Computed properties of Y6Ru8BiSb (P2/m)

This crystal was modelled from Sc3Ru4Sb (R-3m; itself a constructed crystal) by replacing Sc by Y, then replacing 50% of the Sb by Bi in an ordered pattern.

Structure relaxed by r2SCAN in the program VASP. Relaxed separately: PBEsol (VASP), the machine-learned potential PET-OMat-S and MS-B86bl (VASP).

Computing times, on virtual CPUs of a shared Intel Xeon server
Method | k-points | One run
r2SCAN (VASP) | 7×4×4 | not given
PBEsol (VASP) | 7×4×4 | not given
MS-B86bl (VASP) | 7×4×4 | not given
PET-OMat-S | n/a | under 1 s on 1 CPU
PBEsol+DMFT (w2dynamics) | 8×4×4 | 24 min on 16 CPUs
One run is the wall time to compute the 16-atom cell from scratch, at fixed geometry with those k-points, plus any analysis of its bands, orbitals and charges, which differs between methods. DMFT's k-points and times are for primitive cells, which can have fewer atoms, and one run covers its bands and all the iterations of its loop.

MS-B86bl is a meta-GGA “made simple”, meant for molecules on metals. The density of states is a broadened average over interpolated bands, and can be 20% or more from the value at the Fermi level itself.

Monoclinic, P2/m (No. 10), with a = 8.184 Å, b = 4.748 Å, c = 8.229 Å, β = 109.5°
Y 1a (0, 0, 0), 1f (0, 1/2, 1/2), 2m (0.742, 0, 0.248), 2n (0.258, 1/2, 0.254)
Ru 2m (0.380, 0, 0.132), 2n (0.619, 1/2, 0.378), 2n (0.866, 1/2, 0.122), 2m (0.140, 0, 0.380)
Bi 1e (1/2, 1/2, 0)
Sb 1g (1/2, 0, 1/2)

At 0 K, PET-OMat-S finds no imaginary vibration in a supercell of 32 atoms.

Formation energy (eV/atom): r2SCAN gives −0.306, PBEsol gives −0.240, PET-OMat-S gives −0.247, MS-B86bl gives −0.234
Volume per atom (Å³): r2SCAN gives 18.83, PBEsol gives 18.27, PET-OMat-S gives 19.04, MS-B86bl gives 18.83
Bulk modulus (GPa): PET-OMat-S gives 124
Density of states within 0.4 eV of E_F (states/eV per atom): r2SCAN gives 0.56, PBEsol gives 0.63, MS-B86bl gives 0.59

It has no band gap in r2SCAN. Dynamical mean-field theory (PBEsol+DMFT in w2dynamics; U = 4.7 eV and J = 0.62 eV on Ru d; a static U of 2 eV on Sb p) describes the paramagnet at 600 K. Such results depend on U and J, and some true Mott insulators stay metals. The paramagnet is a Fermi liquid. It has a mass enhancement of 1.1 and no large unscreened d moment.